Relaxed structures: P63/mmc Er(0001) on Fm-3m LaMg3(111)

9 cells of Er(0001) on 4 of LaMg3(111), with [1-210] along [10-1]; the film is strained by −1.3% and −1.3% in the plane and +1.2% along its normal. The learned potential PET-MAD placed the film on the substrate, for up to three pairs of terminations. DFT then relaxed up to 6 Å on each side of the interface, with the rest of the substrate held and the rest of the film rigid, and the same atoms of each slab alone.

The interface (Er45La12Mg36), relaxed in r2SCAN+rVV10:
93
Lattice="10.5636 0 0 -5.2818 9.1483 0 0 0 38.4" pbc="T T F"
Mg 0.001 3.056 6.601
Mg 5.283 3.056 6.601
Mg -2.64 7.63 6.601
Mg 2.642 7.63 6.601
Mg 0.002 0.007 7.165
Mg 5.283 0.007 7.165
Mg -2.639 4.581 7.165
Mg 2.642 4.581 7.165
La 2.642 1.533 8.335
La 7.924 1.533 8.335
La 0.001 6.107 8.335
La 5.283 6.107 8.335
Mg 0.003 3.056 9.558
Mg 5.285 3.056 9.558
Mg -2.638 7.63 9.558
Mg 2.644 7.63 9.558
Mg 0.001 0.001 10.532
Mg 5.283 0.001 10.532
Mg -2.64 4.575 10.532
Mg 2.642 4.575 10.532
Mg 2.641 1.525 11.619
Mg 7.923 1.525 11.619
Mg 0 6.099 11.619
Mg 5.282 6.099 11.619
La 0 3.049 12.697
La 5.282 3.049 12.697
La -2.641 7.624 12.697
La 2.641 7.624 12.697
Mg 0.007 0.001 13.751
Mg -2.638 4.572 13.758
Mg 2.643 4.568 13.752
Mg 0.003 9.146 14.002
Mg 5.28 6.099 14.693
Mg 2.625 1.532 14.845
Mg 7.938 1.534 14.838
Mg -0.002 6.08 14.838
Mg 0 3.047 16.019
Mg 5.291 2.985 16.005
Mg -2.581 7.646 16.007
Mg 2.577 7.658 16.03
La 2.676 4.58 16.956
La 7.891 4.59 16.962
La 5.292 9.111 16.956
La 5.263 0.011 17.435
Mg 5.277 6.099 17.656
Mg 8.072 1.609 17.942
Mg -0.001 5.926 17.941
Mg 2.478 1.615 17.964
Er 5.279 3.752 19.722
Er 3.279 7.244 19.742
Er -3.254 7.262 19.723
Er 0.007 0.939 20.371
Er -1.808 4.084 20.384
Er 1.817 4.082 20.366
Er 3.589 0.969 20.668
Er 7.009 0.972 20.667
Er 0.014 7.153 20.669
Er 5.282 6.091 22.627
Er -0.005 3.042 23.039
Er 3.555 3.085 23.095
Er 6.993 3.08 23.094
Er -1.82 6.111 23.095
Er 1.82 6.1 23.098
Er -3.542 9.087 23.096
Er 3.54 9.082 23.099
Er -0.003 9.141 23.308
Er 0.002 1.006 25.843
Er 3.523 1.006 25.843
Er 7.044 1.006 25.843
Er -1.759 4.056 25.843
Er 1.762 4.056 25.843
Er 5.284 4.056 25.843
Er -3.519 7.105 25.843
Er 0.002 7.105 25.843
Er 3.523 7.105 25.843
Er 0.004 3.038 28.763
Er 3.525 3.038 28.763
Er 7.046 3.038 28.763
Er -1.757 6.088 28.763
Er 1.764 6.088 28.763
Er 5.286 6.088 28.763
Er -3.517 9.137 28.763
Er 0.004 9.137 28.763
Er 3.525 9.137 28.763
Er 0.013 1 31.566
Er 3.534 1 31.566
Er 7.056 1 31.566
Er -1.747 4.05 31.566
Er 1.774 4.05 31.566
Er 5.295 4.05 31.566
Er -3.508 7.099 31.566
Er 0.013 7.099 31.566
Er 3.535 7.099 31.566

The strained slab of P63/mmc Er(0001) alone (Er45), relaxed in r2SCAN+rVV10:
45
Lattice="10.5636 0 0 -5.2818 9.1483 0 0 0 25.6" pbc="T T F"
Er -0.036 1.024 7.273
Er 3.486 1.024 7.277
Er 7.007 1.025 7.276
Er -1.797 4.074 7.276
Er 1.725 4.075 7.277
Er 5.247 4.074 7.27
Er -3.557 7.124 7.272
Er -0.035 7.124 7.273
Er 3.486 7.123 7.275
Er -0.003 3.041 10.013
Er 3.518 3.041 10.013
Er 7.039 3.041 10.013
Er -1.764 6.09 10.013
Er 1.758 6.09 10.014
Er 5.279 6.09 10.012
Er -3.524 9.139 10.013
Er -0.003 9.14 10.014
Er 3.518 9.14 10.013
Er -0.001 1.01 12.812
Er 3.52 1.01 12.812
Er 7.041 1.01 12.812
Er -1.762 4.059 12.812
Er 1.759 4.059 12.812
Er 5.28 4.059 12.812
Er -3.523 7.109 12.812
Er -0.001 7.109 12.812
Er 3.52 7.109 12.812
Er 0.001 3.042 15.732
Er 3.522 3.042 15.732
Er 7.043 3.042 15.732
Er -1.76 6.091 15.732
Er 1.761 6.091 15.732
Er 5.282 6.091 15.732
Er -3.521 9.141 15.732
Er 0.001 9.141 15.732
Er 3.522 9.141 15.732
Er 0.01 1.004 18.535
Er 3.531 1.004 18.535
Er 7.053 1.004 18.535
Er -1.75 4.053 18.535
Er 1.771 4.053 18.535
Er 5.292 4.053 18.535
Er -3.511 7.103 18.535
Er 0.01 7.103 18.535
Er 3.531 7.103 18.535

The interface (Er45La12Mg36), relaxed in r2SCAN+rVV10:
93
Lattice="10.5636 0 0 -5.2818 9.1483 0 0 0 40.32" pbc="T T F"
Mg 2.645 1.53 7.403
Mg 7.927 1.53 7.403
Mg 0.004 6.104 7.403
Mg 5.286 6.104 7.403
Mg 0.006 3.052 8.651
Mg 5.287 3.052 8.651
Mg -2.635 7.626 8.651
Mg 2.646 7.626 8.651
Mg 0.005 0.003 8.93
Mg 5.287 0.003 8.93
Mg -2.636 4.577 8.93
Mg 2.646 4.577 8.93
La 2.643 1.532 10.486
La 7.925 1.532 10.486
La 0.002 6.107 10.486
La 5.284 6.107 10.486
Mg 0.005 3.055 11.685
Mg 5.287 3.055 11.685
Mg -2.636 7.629 11.685
Mg 2.646 7.629 11.685
Mg 0 0 12.667
Mg 5.282 0 12.667
Mg -2.641 4.574 12.667
Mg 2.641 4.574 12.667
Mg 2.641 1.525 13.745
Mg 7.923 1.525 13.745
Mg 0 6.099 13.745
Mg 5.282 6.099 13.745
La 5.283 3.067 14.892
La -2.658 7.617 14.885
La 2.667 7.611 14.9
La 0.006 3.045 15.036
Mg 5.275 0.002 15.856
Mg 2.654 4.584 15.864
Mg 7.908 4.585 15.864
Mg 5.282 9.134 15.883
Mg 5.279 6.094 16.97
Mg 2.63 1.538 17.062
Mg 7.934 1.536 17.063
Mg 0.005 6.084 17.055
Mg 5.287 2.983 18.103
Mg -2.546 7.673 18.079
Mg 2.557 7.678 18.109
Mg 0.001 3.026 18.642
La 5.281 0.027 18.959
La 2.766 4.661 19.001
La 7.801 4.67 19.002
La 5.295 8.947 19.017
Er 3.323 1.232 21.107
Er 7.311 1.224 21.077
Er 0.04 6.882 21.088
Er 5.311 4.098 21.375
Er -3.429 7.199 21.371
Er 3.494 7.196 21.386
Er 0.038 1.212 21.739
Er -1.645 4.094 21.785
Er 1.733 4.095 21.837
Er -1.704 8.2 24.047
Er 1.783 8.202 24.05
Er 5.321 2.091 24.053
Er 3.608 5.172 24.232
Er 7.046 5.171 24.201
Er 5.325 8.158 24.169
Er 1.846 2.057 24.286
Er 8.798 2.068 24.269
Er 0.031 5.203 24.286
Er 0.046 1.081 26.962
Er 3.567 1.081 26.962
Er 7.088 1.081 26.962
Er -1.714 4.13 26.962
Er 1.807 4.13 26.962
Er 5.328 4.13 26.962
Er -3.475 7.18 26.962
Er 0.046 7.18 26.962
Er 3.567 7.18 26.962
Er 1.807 2.095 29.882
Er 5.328 2.095 29.882
Er 8.849 2.095 29.882
Er 0.046 5.144 29.882
Er 3.567 5.144 29.882
Er 7.089 5.144 29.882
Er -1.714 8.194 29.882
Er 1.807 8.194 29.882
Er 5.328 8.194 29.882
Er 0.047 1.068 32.685
Er 3.568 1.068 32.685
Er 7.089 1.068 32.685
Er -1.714 4.117 32.685
Er 1.807 4.117 32.685
Er 5.328 4.117 32.685
Er -3.475 7.167 32.685
Er 0.047 7.167 32.685
Er 3.568 7.167 32.685

The interface (Er45La12Mg36), relaxed in r2SCAN+rVV10:
93
Lattice="10.5636 0 0 -5.2818 9.1483 0 0 0 40.32" pbc="T T F"
La 0.001 0.008 7.354
La 5.283 0.008 7.354
La -2.64 4.582 7.354
La 2.642 4.582 7.354
Mg 2.645 1.53 8.524
Mg 7.927 1.53 8.524
Mg 0.004 6.105 8.524
Mg 5.286 6.105 8.524
Mg -0.001 3.053 9.46
Mg 5.28 3.053 9.46
Mg -2.642 7.627 9.46
Mg 2.64 7.627 9.46
Mg 0.001 0.002 10.551
Mg 5.282 0.002 10.551
Mg -2.64 4.577 10.551
Mg 2.642 4.577 10.551
La 2.64 1.527 11.675
La 7.922 1.527 11.675
La -0.001 6.101 11.675
La 5.281 6.101 11.675
Mg 0 3.049 12.712
Mg 5.282 3.049 12.712
Mg -2.641 7.624 12.712
Mg 2.641 7.624 12.712
Mg 0 0 13.791
Mg 5.282 0 13.791
Mg -2.641 4.574 13.791
Mg 2.641 4.574 13.791
Mg 7.918 1.528 14.745
Mg 2.647 1.574 14.895
Mg 0.028 6.084 14.905
Mg 5.241 6.068 14.899
La -0.059 3.002 15.934
La 5.353 3.007 15.929
La 2.652 7.701 15.937
La -2.659 7.633 15.988
Mg 2.655 4.566 17.146
Mg 7.939 1.519 17.824
Mg 5.252 0.013 17.961
Mg 7.892 4.593 17.969
Mg 2.598 1.625 18.212
Mg 0.08 6.045 18.17
Mg 5.174 6.079 18.229
Mg -5.267 9.134 18.237
Mg -0.048 3.091 19.06
Mg 5.254 3.056 19.055
Mg 2.57 7.64 19.061
Mg -2.537 7.572 19.263
Er 2.504 4.636 20.702
Er 7.749 1.597 21.173
Er -1.109 4.809 21.401
Er 0.535 7.667 21.39
Er 0.768 1.529 21.534
Er 4.121 1.489 21.463
Er 6.026 4.789 21.483
Er 4.33 7.685 21.528
Er -2.844 7.712 22.176
Er 5.958 0.59 24.136
Er 7.723 3.645 24.14
Er 0.694 3.679 24.14
Er 4.147 3.67 24.1
Er 2.418 6.657 24.118
Er 9.461 0.604 24.183
Er 2.433 0.683 24.42
Er -1.009 6.651 24.409
Er 5.88 6.654 24.421
Er 0.662 1.618 27.014
Er 4.183 1.618 27.014
Er 7.705 1.618 27.014
Er -1.098 4.668 27.014
Er 2.423 4.668 27.014
Er 5.944 4.668 27.014
Er -2.859 7.717 27.014
Er 0.662 7.717 27.014
Er 4.183 7.717 27.014
Er 2.425 0.601 29.934
Er 5.946 0.601 29.934
Er 9.467 0.601 29.934
Er 0.664 3.65 29.934
Er 4.185 3.65 29.934
Er 7.707 3.65 29.934
Er -1.097 6.7 29.934
Er 2.425 6.7 29.934
Er 5.946 6.7 29.934
Er 0.674 1.612 32.737
Er 4.195 1.612 32.737
Er 7.716 1.612 32.737
Er -1.087 4.662 32.737
Er 2.434 4.662 32.737
Er 5.955 4.662 32.737
Er -2.848 7.711 32.737
Er 0.674 7.711 32.737
Er 4.195 7.711 32.737
